Relaxed structures from a DFT study of these cases:
- Os (P63/mmc)
- pseudomorphic Os on bare cubic TaN(100)

They can include metastable forms and reference structures, such as a clean host or a free molecule. Learned potentials proposed many of the starting structures, and made any amorphous part.

Whole layers (N3OsTa3, net moment 0.3 μB), relaxed in r2SCAN+rVV10 with the first 2 atoms held:
7
Lattice="3.1022 0 0 0 3.1022 0 0 0 26.5" pbc="T T F"
Ta 0 0 2
N 1.551 1.551 2
Ta 1.551 1.551 4.102
N 0 0 4.313
N 1.551 1.551 6.278
Ta 0 0 6.711
Os 1.551 1.551 8.312

Whole layers (N3OsTa3, net moment 0.8 μB), relaxed in r2SCAN+rVV10 with the first 2 atoms held:
7
Lattice="3.1022 0 0 0 3.1022 0 0 0 26.5" pbc="T T F"
Ta 0 0 2
N 1.551 1.551 2
N 0 0 4.178
Ta 1.551 1.551 4.153
N 1.551 1.551 6.324
Ta 0 0 6.881
Os 0 0 9.127

Whole layers (N3OsTa3, net moment 0.5 μB), relaxed in r2SCAN+rVV10 with the first 2 atoms held:
7
Lattice="3.1022 0 0 0 3.1022 0 0 0 26.5" pbc="T T F"
Ta 0 0 2
N 1.551 1.551 2
N 0 0 4.189
Ta 1.551 1.551 4.168
N 1.551 1.551 6.266
Ta 0 0 6.99
Os 0 1.551 8.947

Whole layers (N3OsTa3), relaxed in PBEsol with the first 2 atoms held:
7
Lattice="3.1022 0 0 0 3.1022 0 0 0 26.5" pbc="T T F"
Ta 0 0 2
N 1.551 1.551 2
Ta 1.549 1.557 4.099
N 3.099 0.006 4.271
N 1.548 1.558 6.255
Ta 3.1 0.007 6.633
Os 1.549 1.559 8.255

Whole layers (N3OsTa3), relaxed in rev-vdW-DF2 with the first 2 atoms held:
7
Lattice="3.1022 0 0 0 3.1022 0 0 0 26.5" pbc="T T F"
Ta 0 0 2
N 1.551 1.551 2
Ta 1.898 1.897 4.136
N 0.359 0.358 4.484
N 1.91 1.908 6.368
Ta 0.359 0.358 6.756
Os 1.92 1.918 8.409

Whole layers (N3OsTa3), relaxed in RPBE with the first 2 atoms held:
7
Lattice="3.1022 0 0 0 3.1022 0 0 0 26.5" pbc="T T F"
Ta 0 0 2
N 1.551 1.551 2
Ta 1.906 1.909 4.256
N 0.358 0.361 4.79
N 1.909 1.914 6.633
Ta 0.36 0.365 7.016
Os 1.917 1.923 8.704

Whole layers (N3OsTa3), relaxed in r2SCAN+rVV10 with the first 2 atoms held:
7
Lattice="3.1022 0 0 0 3.1022 0 0 0 26.5" pbc="T T F"
Ta 0 0 2
N 1.551 1.551 2
Ta 1.166 1.159 4.113
N 2.709 2.7 4.457
N 1.168 1.16 6.327
Ta 2.715 2.707 6.734
Os 1.15 1.144 8.36

Whole layers (N3OsTa3), relaxed in r2SCAN+rVV10 with the first 2 atoms held:
7
Lattice="3.1022 0 0 0 3.1022 0 0 0 26.5" pbc="T T F"
Ta 0 0 2
N 1.551 1.551 2
Ta 1.94 1.941 4.114
N 0.398 0.399 4.46
N 1.939 1.94 6.329
Ta 0.391 0.393 6.736
Os 1.955 1.958 8.362

Whole layers (N3Os2Ta3, net moment 1.2 μB), relaxed in r2SCAN+rVV10 with the first 2 atoms held:
8
Lattice="3.1022 0 0 0 3.1022 0 0 0 26.5" pbc="T T F"
Ta 0 0 2
N 1.551 1.551 2
Ta 1.551 1.551 4.224
N 0 0 4.886
N 1.551 1.551 6.769
Ta 0 0 6.985
Os 1.551 1.551 8.864
Os 0 0 10.266

Whole layers (N3Os2Ta3, net moment 0.7 μB), relaxed in r2SCAN+rVV10 with the first 2 atoms held:
8
Lattice="3.1022 0 0 0 3.1022 0 0 0 26.5" pbc="T T F"
Ta 0 0 2
N 1.551 1.551 2
Ta 1.551 1.551 4.139
N 0 0 4.195
N 1.551 1.551 6.327
Ta 0 0 6.811
Os 0 0 9.254
Os 1.551 1.551 10.529

Whole layers (N3Os2Ta3, net moment 0.8 μB), relaxed in r2SCAN+rVV10 with the first 2 atoms held:
8
Lattice="3.1022 0 0 0 3.1022 0 0 0 26.5" pbc="T T F"
Ta 0 0 2
N 1.551 1.551 2
Ta 1.551 1.551 4.14
N 0 0 4.224
N 1.551 1.551 6.289
Ta 0 0 6.884
Os 0 1.551 9.178
Os 1.551 0 10.451

Whole layers (N3Os2Ta3, net moment 1.1 μB), relaxed in r2SCAN+rVV10 with the first 2 atoms held:
8
Lattice="3.1022 0 0 0 3.1022 0 0 0 26.5" pbc="T T F"
Ta 0 0 2
N 1.551 1.551 2
Ta 1.945 1.153 4.177
N 0.385 2.713 4.719
N 1.922 1.175 6.599
Ta 0.372 2.726 6.835
Os 1.925 1.171 8.697
Os 0.373 2.723 10.106

Whole layers (N3Os2Ta3, net moment 0.7 μB), relaxed in PBEsol with the first 2 atoms held:
8
Lattice="3.1022 0 0 0 3.1022 0 0 0 26.5" pbc="T T F"
Ta 0 0 2
N 1.551 1.551 2
Ta 1.551 1.551 4.186
N 0 0 4.79
N 1.551 1.551 6.679
Ta 0 0 6.882
Os 1.551 1.551 8.755
Os 0 0 10.122

Whole layers (N3Os2Ta3, net moment 0.8 μB), relaxed in PBEsol with the first 2 atoms held:
8
Lattice="3.1022 0 0 0 3.1022 0 0 0 26.5" pbc="T T F"
Ta 0 0 2
N 1.551 1.551 2
Ta 1.892 1.894 4.161
N 0.332 0.334 4.68
N 1.865 1.871 6.568
Ta 0.315 0.321 6.781
Os 1.868 1.875 8.647
Os 0.317 0.324 10.017

Whole layers (N3Os2Ta3, net moment 0.8 μB), relaxed in rev-vdW-DF2 with the first 2 atoms held:
8
Lattice="3.1022 0 0 0 3.1022 0 0 0 26.5" pbc="T T F"
Ta 0 0 2
N 1.551 1.551 2
Ta 1.551 1.551 4.214
N 0 0 4.858
N 1.551 1.551 6.763
Ta 0 0 6.968
Os 1.551 1.551 8.864
Os 0 0 10.273

Whole layers (N3Os2Ta3, net moment 0.8 μB), relaxed in rev-vdW-DF2 with the first 2 atoms held:
8
Lattice="3.1022 0 0 0 3.1022 0 0 0 26.5" pbc="T T F"
Ta 0 0 2
N 1.551 1.551 2
Ta 1.896 1.89 4.202
N 0.333 0.327 4.771
N 1.877 1.868 6.668
Ta 0.326 0.318 6.888
Os 1.879 1.869 8.773
Os 0.328 0.318 10.186

Whole layers (N3Os2Ta3, net moment 1.2 μB), relaxed in RPBE with the first 2 atoms held:
8
Lattice="3.1022 0 0 0 3.1022 0 0 0 26.5" pbc="T T F"
Ta 0 0 2
N 1.551 1.551 2
Ta 1.551 1.551 4.231
N 0 0 4.983
N 1.551 1.551 6.971
Ta 0 0 7.127
Os 1.551 1.551 9.079
Os 0 0 10.532

Whole layers (N3Os2Ta3, net moment 1.1 μB), relaxed in r2SCAN+rVV10 with the first 2 atoms held:
8
Lattice="3.1022 0 0 0 3.1022 0 0 0 26.5" pbc="T T F"
Ta 0 0 2
N 1.551 1.551 2
Ta 1.946 1.949 4.177
N 0.387 0.389 4.719
N 1.925 1.927 6.599
Ta 0.374 0.376 6.835
Os 1.927 1.93 8.697
Os 0.376 0.379 10.106

Whole layers (N3Os3Ta3, net moment 1.6 μB), relaxed in r2SCAN+rVV10 with the first 2 atoms held:
9
Lattice="3.1022 0 0 0 3.1022 0 0 0 26.5" pbc="T T F"
Ta 0 0 2
N 1.551 1.551 2
Ta 1.551 1.551 4.236
N 0 0 4.857
N 1.551 1.551 6.663
Ta 0 0 6.98
Os 1.551 1.551 8.762
Os 0 0 10.527
Os 1.551 1.551 11.803

Whole layers (N3Os3Ta3, net moment 1.8 μB), relaxed in r2SCAN+rVV10 with the first 2 atoms held:
9
Lattice="3.1022 0 0 0 3.1022 0 0 0 26.5" pbc="T T F"
Ta 0 0 2
N 1.551 1.551 2
Ta 1.561 1.561 4.145
N 0.012 0.012 4.198
N 1.549 1.549 6.308
Ta 3.091 3.091 6.884
Os 2.539 2.539 9.145
Os 0.916 0.916 10.765
Os 2.477 2.477 12.108

Whole layers (N3Os3Ta3, net moment 1.5 μB), relaxed in r2SCAN+rVV10 with the first 2 atoms held:
9
Lattice="3.1022 0 0 0 3.1022 0 0 0 26.5" pbc="T T F"
Ta 0 0 2
N 1.551 1.551 2
Ta 1.964 1.962 4.181
N 0.413 0.413 4.687
N 1.953 1.952 6.515
Ta 0.403 0.402 6.835
Os 1.962 1.961 8.607
Os 0.404 0.401 10.386
Os 1.956 1.953 11.66

Whole layers (N3Os3Ta3, net moment 1.5 μB), relaxed in r2SCAN+rVV10 with the first 2 atoms held:
9
Lattice="3.1022 0 0 0 3.1022 0 0 0 26.5" pbc="T T F"
Ta 0 0 2
N 1.551 1.551 2
Ta 1.964 1.142 4.179
N 0.415 2.692 4.684
N 1.954 1.153 6.513
Ta 0.404 2.703 6.833
Os 1.962 1.145 8.605
Os 0.405 2.703 10.384
Os 1.957 1.151 11.658

Whole layers (N3Os3Ta3), relaxed in PBEsol with the first 2 atoms held:
9
Lattice="3.1022 0 0 0 3.1022 0 0 0 26.5" pbc="T T F"
Ta 0 0 2
N 1.551 1.551 2
Ta 1.551 1.551 4.211
N 0 0 4.793
N 1.551 1.551 6.602
Ta 0 0 6.91
Os 1.551 1.551 8.697
Os 0 0 10.387
Os 1.551 1.551 11.554

Whole layers (N3Os3Ta3), relaxed in PBEsol with the first 2 atoms held:
9
Lattice="3.1022 0 0 0 3.1022 0 0 0 26.5" pbc="T T F"
Ta 0 0 2
N 1.551 1.551 2
Ta 1.919 1.183 4.155
N 0.371 2.732 4.623
N 1.906 1.199 6.462
Ta 0.356 2.749 6.767
Os 1.91 1.194 8.547
Os 0.356 2.748 10.243
Os 1.907 1.197 11.407

Whole layers (N3Os3Ta3), relaxed in rev-vdW-DF2 with the first 2 atoms held:
9
Lattice="3.1022 0 0 0 3.1022 0 0 0 26.5" pbc="T T F"
Ta 0 0 2
N 1.551 1.551 2
Ta 1.551 1.551 4.238
N 0 0 4.852
N 1.551 1.551 6.677
Ta 0 0 6.988
Os 1.551 1.551 8.789
Os 0 0 10.53
Os 1.551 1.551 11.732

Whole layers (N3Os3Ta3), relaxed in rev-vdW-DF2 with the first 2 atoms held:
9
Lattice="3.1022 0 0 0 3.1022 0 0 0 26.5" pbc="T T F"
Ta 0 0 2
N 1.551 1.551 2
Ta 1.917 1.186 4.217
N 0.362 2.741 4.764
N 1.905 1.199 6.595
Ta 0.356 2.749 6.909
Os 1.909 1.196 8.704
Os 0.359 2.749 10.452
Os 1.91 1.198 11.653

Whole layers (N3Os3Ta3, net moment 1 μB), relaxed in RPBE with the first 2 atoms held:
9
Lattice="3.1022 0 0 0 3.1022 0 0 0 26.5" pbc="T T F"
Ta 0 0 2
N 1.551 1.551 2
Ta 1.551 1.551 4.262
N 0 0 4.936
N 1.551 1.551 6.821
Ta 0 0 7.107
Os 1.551 1.551 8.935
Os 0 0 10.762
Os 1.551 1.551 12.098

Whole layers (N3Os3Ta3, net moment 1 μB), relaxed in RPBE with the first 2 atoms held:
9
Lattice="3.1022 0 0 0 3.1022 0 0 0 26.5" pbc="T T F"
Ta 0 0 2
N 1.551 1.551 2
Ta 1.882 1.223 4.259
N 0.32 2.784 4.867
N 1.866 1.238 6.738
Ta 0.316 2.788 7.041
Os 1.868 1.236 8.856
Os 0.316 2.789 10.695
Os 1.867 1.238 12.029

Whole layers (N3Os3Ta3, net moment 0.5 μB), relaxed in r2SCAN+rVV10 with the first 2 atoms held:
9
Lattice="3.1022 0 0 0 3.1022 0 0 0 26.5" pbc="T T F"
Ta 0 0 2
N 1.551 1.551 2
Ta 1.96 1.141 4.187
N 0.41 2.692 4.701
N 1.949 1.151 6.521
Ta 0.399 2.702 6.848
Os 1.954 1.146 8.623
Os 0.4 2.701 10.342
Os 1.951 1.149 11.503
